Relaxed structures: Ccce AuSn4(001) on Fm-3m Co(111)

1 cell of AuSn4(001) on 7 of Co(111), with [1-10] along [2-31]; the film is strained by +0.3% and −3.9% in the plane and +2.1% along its normal. The learned potential PET-MAD placed the film on the substrate, for up to three pairs of terminations. DFT then relaxed up to 6 Å on each side of the interface, with the rest of the substrate held and the rest of the film rigid, and the same atoms of each slab alone.

The interface (4 Au, 42 Co and 16 Sn atoms), relaxed in r2SCAN+rVV10:
62
Lattice="-1.2382 6.4341 0 -4.953 -4.2894 0 0 0 38.4" pbc="T T F"
Co -4.953 -1.43 7.234
Co -2.477 -1.43 7.234
Co -3.715 0.715 7.234
Co -1.238 0.715 7.234
Co -4.953 2.86 7.234
Co -2.477 2.86 7.234
Co -1.238 5.004 7.234
Co -4.953 -2.86 9.257
Co -3.715 -0.715 9.257
Co -1.238 -0.715 9.257
Co -4.953 1.43 9.257
Co -2.477 1.43 9.257
Co -3.715 3.574 9.257
Co -1.238 3.575 9.257
Co -3.715 -2.145 11.279
Co -4.953 0 11.279
Co -2.477 0 11.279
Co 0 0 11.279
Co -3.715 2.145 11.279
Co -1.238 2.145 11.279
Co -2.477 4.289 11.279
Co -4.953 -1.431 13.288
Co -2.475 -1.432 13.295
Co -3.717 0.715 13.285
Co -1.239 0.713 13.291
Co -4.946 2.859 13.29
Co -2.475 2.86 13.29
Co -1.237 5.008 13.293
Co -4.94 -2.863 15.296
Co -3.718 -0.707 15.303
Co -1.238 -0.714 15.334
Co -4.952 1.438 15.322
Co -2.487 1.431 15.3
Co -3.71 3.58 15.328
Co -1.24 3.58 15.314
Co -1.243 2.116 17.227
Co -4.944 -4.266 17.303
Co -3.718 -2.118 17.276
Co -4.938 0.016 17.287
Co -2.494 0.02 17.301
Co -3.712 2.145 17.336
Co -2.473 4.283 17.351
Sn -0.968 3.191 19.482
Sn -1.325 -0.608 19.57
Sn -4.949 3.169 19.582
Au -3.73 0.648 19.675
Sn -2.724 2.565 21.714
Sn -4.519 -0.152 22.314
Sn -2.131 5.656 22.53
Au -0.522 1.798 23.52
Sn -2.854 -2.163 24.57
Sn -3.19 1.419 24.568
Sn -0.38 -0.015 25.7
Sn -0.714 3.564 25.699
Au -3.018 -0.368 26.807
Sn -3.678 -2.896 27.826
Sn -2.37 2.161 27.828
Sn -1.331 -0.86 29.148
Sn -4.725 0.124 29.135
Au -0.548 1.776 29.865
Sn -3.164 -2.01 31.212
Sn -2.894 1.279 31.197

The strained slab of Ccce AuSn4(001) alone (4 Au and 16 Sn atoms), relaxed in r2SCAN+rVV10:
20
Lattice="-1.2382 6.4341 0 -4.953 -4.2894 0 0 0 25.6" pbc="T T F"
Sn -5.325 -0.917 6.682
Sn -0.698 0.189 6.676
Au -3.007 -0.373 8.043
Sn -3.814 -3.009 8.768
Sn -2.201 2.263 8.774
Sn -1.188 -0.752 10.092
Sn -4.824 0.001 10.094
Au -0.526 1.768 11.144
Sn -2.835 -2.168 12.23
Sn -3.171 1.414 12.228
Sn -0.361 -0.02 13.359
Sn -0.695 3.559 13.359
Au -2.999 -0.373 14.467
Sn -3.659 -2.901 15.486
Sn -2.351 2.156 15.488
Sn -1.312 -0.865 16.807
Sn -4.706 0.119 16.795
Au -0.529 1.771 17.525
Sn -3.146 -2.015 18.872
Sn -2.875 1.274 18.857
